Relaxed structures from a DFT study of Cu on Zn's site next to a vacancy of Zn in ZnO (P63mc)

They can include metastable forms and reference structures, such as a clean host or a free molecule. Learned potentials proposed many of the starting structures, and made any amorphous part.

A periodic cell (CuO150Zn148, charge -1, net moment 2 μB), relaxed in r2SCAN:
299
Lattice="16.1778 0 0 -8.0889 14.0103 0 0 0 15.6339" pbc="T T T"
Zn -0.013 1.844 0
Zn 3.216 1.843 0.014
Zn 12.962 1.848 0.006
Zn 6.466 1.866 0.006
Zn 9.715 1.863 0.003
Zn -1.616 4.662 -0.001
Zn 1.617 4.666 0.006
Zn 4.847 4.669 0
Zn 8.088 4.68 0.003
Zn 11.327 4.672 0
Zn -3.243 7.478 -0.001
Zn 0 7.472 0.002
Zn 3.239 7.475 0.001
Zn 6.473 7.504 0.004
Zn 9.698 7.5 0.006
Zn -4.881 10.276 0
Zn -1.622 10.277 0.006
Zn 1.621 10.276 0.001
Zn 8.087 10.31 0.016
Zn -3.268 13.073 0.014
Zn -0.004 13.072 0
Zn 3.264 13.063 0.004
Zn 6.501 13.057 0.016
Cu -6.545 13.034 0.067
O -6.212 13.226 1.845
O 8.095 10.112 1.89
O 6.333 13.163 1.89
O 0.012 1.88 1.969
O 3.254 1.905 1.979
O 6.476 1.872 1.981
O 9.715 1.868 1.979
O 12.945 1.894 1.974
O -1.612 4.676 1.975
O 1.616 4.677 1.981
O 4.856 4.676 1.975
O 8.093 4.678 1.979
O 11.329 4.673 1.975
O -3.228 7.475 1.975
O -0.002 7.472 1.978
O 3.226 7.47 1.977
O 6.453 7.462 1.972
O 9.73 7.462 1.975
O -4.837 10.28 1.969
O -1.614 10.27 1.981
O 1.61 10.268 1.977
O 4.836 10.265 1.962
O -3.194 13.075 1.979
O 0.006 13.077 1.975
O 3.217 13.067 1.972
Zn 4.849 0.932 2.598
Zn 8.096 0.934 2.602
Zn 11.349 0.921 2.587
Zn 14.579 0.896 2.594
Zn 1.622 0.95 2.615
Zn -0.001 3.735 2.609
Zn 6.475 3.743 2.602
Zn 9.71 3.739 2.599
Zn 12.946 3.74 2.606
Zn 3.24 3.755 2.613
Zn -1.617 6.539 2.609
Zn 1.615 6.541 2.612
Zn 4.852 6.546 2.604
Zn 11.329 6.54 2.606
Zn 8.09 6.567 2.586
Zn -3.237 9.341 2.609
Zn 0.001 9.337 2.612
Zn 3.239 9.342 2.604
Zn 6.496 9.384 2.585
Zn 9.683 9.376 2.594
Zn -4.838 12.138 2.615
Zn -1.599 12.137 2.613
Zn 1.623 12.138 2.604
Zn 4.903 12.143 2.585
O 4.86 0.938 4.581
O 8.09 0.935 4.583
O 11.322 0.938 4.572
O 1.633 0.955 4.579
O 14.556 0.957 4.576
O 0.002 3.74 4.586
O 3.238 3.746 4.591
O 6.472 3.737 4.583
O 9.708 3.737 4.58
O 12.943 3.746 4.585
O -1.616 6.539 4.587
O 1.614 6.538 4.59
O 4.847 6.533 4.584
O 8.091 6.535 4.572
O 11.333 6.534 4.585
O -3.231 9.341 4.586
O -0.002 9.338 4.59
O 3.229 9.337 4.583
O 6.46 9.326 4.572
O 9.724 9.326 4.576
O -4.828 12.146 4.579
O -1.608 12.14 4.59
O 1.61 12.14 4.584
O 4.835 12.14 4.572
O 8.101 12.15 4.86
Zn 8.089 10.288 5.146
Zn 6.483 13.07 5.146
Zn -0.001 1.859 5.203
Zn 3.246 1.875 5.212
Zn 6.475 1.871 5.21
Zn 9.711 1.868 5.202
Zn 12.942 1.869 5.198
Zn -1.616 4.669 5.213
Zn 1.618 4.67 5.217
Zn 4.858 4.673 5.215
Zn 8.091 4.674 5.202
Zn 11.324 4.67 5.21
Zn -3.236 7.475 5.213
Zn -0.001 7.472 5.217
Zn 3.237 7.474 5.209
Zn 6.472 7.474 5.194
Zn 9.707 7.472 5.198
Zn -4.862 10.279 5.203
Zn -1.618 10.275 5.217
Zn 1.62 10.275 5.209
Zn 4.862 10.28 5.19
Zn -6.473 13.076 5.178
Zn -3.225 13.083 5.212
Zn 0.004 13.08 5.215
Zn 3.237 13.077 5.194
O 0.003 1.879 7.185
O 3.247 1.88 7.191
O 6.472 1.869 7.192
O 9.703 1.87 7.184
O 12.933 1.881 7.181
O -1.617 4.674 7.193
O 1.619 4.672 7.197
O 4.854 4.668 7.195
O 8.089 4.666 7.184
O 11.323 4.67 7.19
O -3.232 7.471 7.193
O -0.001 7.472 7.196
O 3.231 7.468 7.19
O 6.465 7.456 7.177
O 9.713 7.459 7.181
O 8.09 10.229 7.185
O -4.843 10.272 7.185
O -1.616 10.275 7.197
O 1.611 10.273 7.19
O 4.843 10.269 7.176
O -6.428 13.102 7.202
O -3.22 13.081 7.191
O -0.002 13.079 7.195
O 3.218 13.08 7.177
O 6.432 13.1 7.185
Zn 8.086 12.141 7.662
Zn 1.622 0.943 7.806
Zn 4.853 0.935 7.821
Zn 8.09 0.936 7.817
Zn 11.325 0.933 7.802
Zn 14.556 0.938 7.794
Zn -0.001 3.737 7.818
Zn 3.237 3.739 7.824
Zn 6.473 3.737 7.817
Zn 9.705 3.736 7.813
Zn 12.941 3.739 7.814
Zn -1.618 6.538 7.823
Zn 1.617 6.539 7.821
Zn 4.851 6.538 7.813
Zn 8.088 6.54 7.802
Zn 11.326 6.537 7.814
Zn -3.236 9.34 7.818
Zn 0 9.34 7.821
Zn 3.234 9.34 7.807
Zn 6.468 9.335 7.786
Zn 9.708 9.336 7.794
Zn -4.845 12.142 7.805
Zn -1.615 12.142 7.824
Zn 1.616 12.142 7.813
Zn 4.847 12.143 7.786
O 8.085 12.141 9.703
O 1.619 0.947 9.789
O 4.852 0.934 9.803
O 8.087 0.935 9.798
O 11.319 0.936 9.784
O 14.558 0.949 9.78
O -0.002 3.741 9.798
O 3.235 3.734 9.805
O 6.47 3.735 9.798
O 9.705 3.735 9.794
O 12.94 3.74 9.794
O -1.619 6.538 9.803
O 1.615 6.537 9.801
O 4.848 6.533 9.794
O 8.087 6.533 9.784
O 11.327 6.535 9.794
O -3.233 9.337 9.798
O -0.003 9.339 9.801
O 3.225 9.334 9.786
O 6.458 9.329 9.771
O 9.718 9.332 9.78
O -4.842 12.137 9.789
O -1.62 12.143 9.805
O 1.61 12.141 9.794
O 4.837 12.138 9.771
Zn 8.084 10.284 10.344
Zn -6.488 13.067 10.347
Zn 6.477 13.068 10.344
Zn -0.002 1.867 10.413
Zn 3.232 1.864 10.43
Zn 6.47 1.868 10.426
Zn 9.707 1.868 10.423
Zn 12.939 1.866 10.409
Zn -1.621 4.668 10.426
Zn 1.617 4.669 10.427
Zn 4.853 4.67 10.427
Zn 8.088 4.672 10.423
Zn 11.322 4.669 10.424
Zn -3.239 7.471 10.426
Zn -0.001 7.472 10.428
Zn 3.236 7.472 10.422
Zn 6.471 7.471 10.409
Zn 9.703 7.471 10.409
Zn -4.856 10.274 10.413
Zn -1.62 10.275 10.427
Zn 1.618 10.275 10.422
Zn 4.85 10.273 10.395
Zn -3.241 13.075 10.43
Zn -0.001 13.077 10.427
Zn 3.234 13.077 10.409
O 8.084 10.267 12.331
O -6.479 13.072 12.335
O 6.462 13.077 12.331
O 0.006 1.863 12.395
O 3.224 1.858 12.413
O 6.466 1.865 12.406
O 9.705 1.868 12.401
O 12.936 1.869 12.387
O -1.618 4.667 12.406
O 1.615 4.668 12.406
O 4.848 4.665 12.406
O 8.087 4.669 12.401
O 11.323 4.67 12.403
O -3.239 7.474 12.406
O -0.003 7.471 12.407
O 3.233 7.47 12.4
O 6.469 7.465 12.386
O 9.704 7.467 12.387
O -4.855 10.283 12.395
O -1.622 10.274 12.406
O 1.615 10.274 12.4
O 4.846 10.271 12.37
O -3.251 13.072 12.413
O -0.007 13.075 12.406
O 3.228 13.079 12.386
Zn 8.075 12.135 12.939
Zn 1.607 0.9 13.015
Zn 4.849 0.932 13.036
Zn 8.088 0.934 13.033
Zn 11.326 0.93 13.03
Zn 14.554 0.919 12.996
Zn -0.002 3.726 13.028
Zn 3.231 3.729 13.032
Zn 6.471 3.736 13.033
Zn 9.705 3.736 13.032
Zn 12.939 3.729 13.031
Zn -1.622 6.536 13.031
Zn 1.618 6.537 13.031
Zn 4.855 6.54 13.029
Zn 8.086 6.542 13.03
Zn 11.316 6.54 13.031
Zn -3.245 9.344 13.028
Zn -0.001 9.342 13.031
Zn 3.24 9.343 13.024
Zn 6.473 9.345 12.994
Zn 9.69 9.344 12.996
Zn -1.626 12.143 13.032
Zn 1.62 12.144 13.029
Zn 4.858 12.142 12.994
Zn -4.888 12.15 13.015
O 8.112 12.156 14.902
O 1.606 0.863 15.005
O 4.843 0.929 15.013
O 8.086 0.934 15.009
O 11.33 0.928 15.004
O 14.568 0.929 14.962
O 0.006 3.716 15.008
O 3.227 3.713 15.011
O 6.469 3.735 15.009
O 9.705 3.736 15.009
O 12.944 3.73 15.006
O -1.621 6.537 15.009
O 1.616 6.533 15.009
O 4.855 6.538 15.005
O 8.087 6.547 15.004
O 11.319 6.544 15.006
O -0.006 9.342 15.009
O 3.233 9.339 15
O -3.25 9.357 15.008
O 6.471 9.354 14.959
O 9.706 9.35 14.962
O -1.642 12.147 15.011
O 1.617 12.144 15.005
O 4.865 12.136 14.959
O -4.921 12.168 15.005
Zn 4.864 10.281 15.624

A periodic cell (CuO150Zn148, charge -2, net moment 1 μB), relaxed in r2SCAN:
299
Lattice="16.1778 0 0 -8.0889 14.0103 0 0 0 15.6339" pbc="T T T"
Zn 3.182 1.817 0.014
Zn 12.959 1.848 0.007
Zn 6.45 1.856 0.008
Zn 9.708 1.86 0.006
Zn -1.623 4.663 0.001
Zn 1.616 4.658 0.002
Zn 4.843 4.663 0.001
Zn 8.082 4.676 0.006
Zn 11.321 4.669 0.003
Zn -3.244 7.472 0.001
Zn -0.001 7.472 0.001
Zn 3.241 7.474 0
Zn 6.474 7.503 0.005
Zn 9.697 7.497 0.007
Zn -1.63 10.28 0.002
Zn 1.622 10.279 0
Zn 8.091 10.31 0.002
Zn -3.306 13.056 0.014
Zn -0.012 13.071 0.001
Zn 3.263 13.064 0.005
Zn 6.503 13.061 0.002
Cu -6.645 12.976 0.152
O 8.103 10.11 1.88
O 6.336 13.171 1.88
O -6.149 13.263 1.877
O 0.002 1.903 1.973
O 3.268 1.933 1.981
O 6.477 1.872 1.983
O 9.713 1.868 1.982
O 12.938 1.901 1.975
O -1.617 4.683 1.979
O 1.616 4.688 1.98
O 4.863 4.687 1.977
O 8.092 4.676 1.982
O 11.326 4.671 1.978
O -3.224 7.467 1.979
O 0.002 7.474 1.979
O 3.229 7.475 1.978
O 6.456 7.463 1.973
O 9.732 7.453 1.976
O -4.823 10.259 1.973
O -1.603 10.264 1.98
O 1.617 10.268 1.978
O 4.84 10.267 1.959
O -3.163 13.073 1.981
O 0.02 13.077 1.977
O 3.22 13.068 1.973
Zn 4.835 0.924 2.583
Zn 8.092 0.933 2.599
Zn 11.351 0.921 2.584
Zn 14.584 0.899 2.582
Zn 1.62 0.964 2.595
Zn 0 3.746 2.606
Zn 6.472 3.74 2.599
Zn 9.709 3.738 2.599
Zn 12.946 3.742 2.606
Zn 3.243 3.768 2.609
Zn -1.613 6.541 2.61
Zn 1.619 6.547 2.61
Zn 11.331 6.539 2.606
Zn 4.857 6.553 2.604
Zn 8.091 6.568 2.584
Zn -3.227 9.335 2.606
Zn 0.008 9.337 2.61
Zn 3.247 9.347 2.601
Zn 6.507 9.392 2.575
Zn 9.688 9.379 2.582
Zn -4.826 12.129 2.595
Zn -1.586 12.133 2.609
Zn 1.632 12.138 2.604
Zn 4.916 12.148 2.575
O 4.862 0.939 4.575
O 8.091 0.935 4.584
O 11.321 0.939 4.573
O 1.632 0.968 4.578
O 14.554 0.962 4.572
O 6.473 3.738 4.584
O 9.707 3.737 4.583
O 12.942 3.749 4.588
O 0.003 3.75 4.588
O 3.241 3.756 4.591
O -1.612 6.542 4.591
O 1.618 6.544 4.591
O 4.849 6.537 4.587
O 8.091 6.534 4.573
O 11.336 6.532 4.588
O -3.222 9.336 4.588
O 0.005 9.338 4.591
O 3.234 9.339 4.583
O 6.462 9.327 4.567
O 9.728 9.322 4.572
O -4.816 12.138 4.578
O -1.598 12.137 4.591
O 1.615 12.14 4.587
O 4.837 12.142 4.567
O 8.102 12.15 4.896
Zn 8.096 10.284 5.135
Zn -6.46 13.083 5.141
Zn 6.483 13.078 5.135
Zn 0 1.864 5.191
Zn 3.248 1.879 5.197
Zn 6.472 1.869 5.204
Zn 9.71 1.868 5.202
Zn 12.942 1.871 5.193
Zn -1.616 4.671 5.212
Zn 1.62 4.673 5.214
Zn 4.861 4.676 5.214
Zn 8.09 4.674 5.202
Zn 11.323 4.67 5.211
Zn -3.234 7.473 5.212
Zn 0.002 7.474 5.218
Zn 3.24 7.477 5.21
Zn 6.476 7.477 5.19
Zn 9.709 7.471 5.193
Zn -4.857 10.277 5.191
Zn -1.614 10.275 5.214
Zn 1.624 10.276 5.21
Zn 4.868 10.283 5.184
Zn -3.221 13.082 5.197
Zn 0.008 13.081 5.214
Zn 3.242 13.078 5.19
O 0.001 1.884 7.176
O 3.252 1.885 7.18
O 6.474 1.87 7.188
O 9.702 1.87 7.185
O 12.93 1.883 7.178
O -1.618 4.676 7.193
O 1.62 4.676 7.195
O 4.857 4.67 7.195
O 8.088 4.666 7.185
O 11.322 4.669 7.192
O -3.23 7.469 7.193
O 0.001 7.473 7.199
O 3.232 7.47 7.191
O 6.466 7.456 7.175
O 9.714 7.455 7.178
O 8.092 10.224 7.179
O -4.84 10.268 7.176
O -1.612 10.274 7.195
O 1.614 10.273 7.191
O 4.844 10.269 7.171
O -6.42 13.106 7.181
O -3.213 13.082 7.18
O 0.001 13.08 7.195
O 3.219 13.08 7.175
O 6.428 13.105 7.179
Zn 8.094 12.145 7.627
Zn 1.624 0.943 7.786
Zn 4.852 0.933 7.812
Zn 8.088 0.936 7.817
Zn 11.326 0.934 7.801
Zn 14.558 0.941 7.785
Zn 0.001 3.738 7.814
Zn 3.237 3.739 7.82
Zn 6.473 3.735 7.817
Zn 9.705 3.735 7.815
Zn 12.942 3.739 7.814
Zn -1.617 6.539 7.825
Zn 1.619 6.539 7.824
Zn 4.853 6.539 7.814
Zn 8.089 6.54 7.801
Zn 11.326 6.537 7.814
Zn -3.234 9.341 7.814
Zn 0.001 9.341 7.824
Zn 3.237 9.341 7.807
Zn 6.471 9.337 7.781
Zn 9.712 9.336 7.785
Zn -4.843 12.144 7.786
Zn -1.615 12.143 7.82
Zn 1.618 12.143 7.814
Zn 4.85 12.144 7.781
O 8.088 12.142 9.678
O 1.619 0.949 9.767
O 4.851 0.933 9.793
O 8.085 0.934 9.798
O 11.317 0.936 9.782
O 14.557 0.951 9.769
O -0.001 3.743 9.792
O 3.234 3.735 9.799
O 6.469 3.733 9.798
O 9.703 3.735 9.796
O 12.939 3.741 9.793
O -1.618 6.538 9.803
O 1.615 6.537 9.802
O 4.848 6.532 9.794
O 8.087 6.531 9.782
O 11.327 6.534 9.793
O -3.23 9.336 9.792
O -0.002 9.339 9.802
O 3.225 9.334 9.786
O 6.458 9.328 9.766
O 9.72 9.329 9.769
O -4.84 12.136 9.767
O -1.62 12.143 9.799
O 1.61 12.142 9.794
O 4.836 12.137 9.766
Zn 8.088 10.29 10.331
Zn -6.484 13.069 10.336
Zn 6.484 13.069 10.331
Zn 0.002 1.864 10.407
Zn 3.227 1.86 10.428
Zn 6.463 1.864 10.429
Zn 9.705 1.866 10.425
Zn 12.941 1.865 10.409
Zn -1.619 4.666 10.427
Zn 1.617 4.666 10.429
Zn 4.85 4.667 10.429
Zn 8.086 4.671 10.425
Zn 11.322 4.669 10.426
Zn -3.24 7.473 10.427
Zn -0.001 7.472 10.432
Zn 3.237 7.472 10.425
Zn 6.472 7.473 10.409
Zn 9.703 7.473 10.409
Zn -4.856 10.279 10.407
Zn -1.622 10.276 10.429
Zn 1.618 10.276 10.425
Zn 4.853 10.274 10.394
Zn -3.247 13.074 10.428
Zn -0.005 13.076 10.429
Zn 3.236 13.077 10.409
O 8.085 10.264 12.312
O -6.472 13.076 12.313
O 6.46 13.079 12.312
O 0.003 1.865 12.378
O 3.222 1.856 12.401
O 6.459 1.862 12.406
O 9.7 1.865 12.402
O 12.932 1.869 12.383
O -1.62 4.667 12.403
O 1.615 4.667 12.405
O 4.845 4.664 12.406
O 8.083 4.666 12.402
O 11.32 4.668 12.402
O -3.239 7.473 12.403
O -0.002 7.471 12.408
O 3.233 7.47 12.401
O 6.468 7.463 12.383
O 9.702 7.463 12.383
O -4.855 10.279 12.378
O -1.622 10.274 12.405
O 1.615 10.274 12.401
O 4.846 10.27 12.367
O -3.253 13.071 12.401
O -0.01 13.073 12.406
O 3.226 13.079 12.383
Zn 8.086 12.141 12.924
Zn 1.603 0.894 13.045
Zn 4.835 0.924 13.043
Zn 8.081 0.932 13.036
Zn 11.326 0.93 13.031
Zn 14.56 0.918 12.993
Zn -0.002 3.718 13.033
Zn 3.227 3.717 13.04
Zn 6.465 3.731 13.036
Zn 9.702 3.734 13.034
Zn 12.94 3.727 13.033
Zn -1.623 6.535 13.034
Zn 1.618 6.533 13.035
Zn 4.856 6.537 13.033
Zn 8.085 6.542 13.031
Zn 11.315 6.541 13.033
Zn -3.253 9.348 13.033
Zn -0.004 9.343 13.035
Zn 3.242 9.344 13.027
Zn 6.479 9.349 12.991
Zn 9.693 9.349 12.993
Zn -4.896 12.15 13.045
Zn -1.638 12.145 13.04
Zn 1.618 12.145 13.033
Zn 4.864 12.146 12.991
O 8.075 12.134 14.866
O 1.58 0.908 14.996
O 4.836 0.924 15.014
O 8.081 0.935 15.011
O 11.323 0.931 15.004
O 14.554 0.94 14.952
O -0.006 3.737 15.006
O 3.23 3.717 15.012
O 6.468 3.73 15.011
O 9.7 3.733 15.009
O 12.937 3.732 15.005
O -1.62 6.537 15.009
O 1.618 6.535 15.011
O 4.855 6.535 15.005
O 8.085 6.539 15.004
O 11.318 6.536 15.005
O -3.238 9.335 15.006
O -0.003 9.343 15.011
O 3.233 9.339 15.001
O 6.464 9.343 14.952
O 9.709 9.332 14.952
O -4.895 12.123 14.996
O -1.637 12.147 15.012
O 1.616 12.146 15.005
O 4.852 12.135 14.952
Zn -0.011 1.844 15.629
Zn -4.88 10.278 15.629
Zn 4.87 10.284 15.619
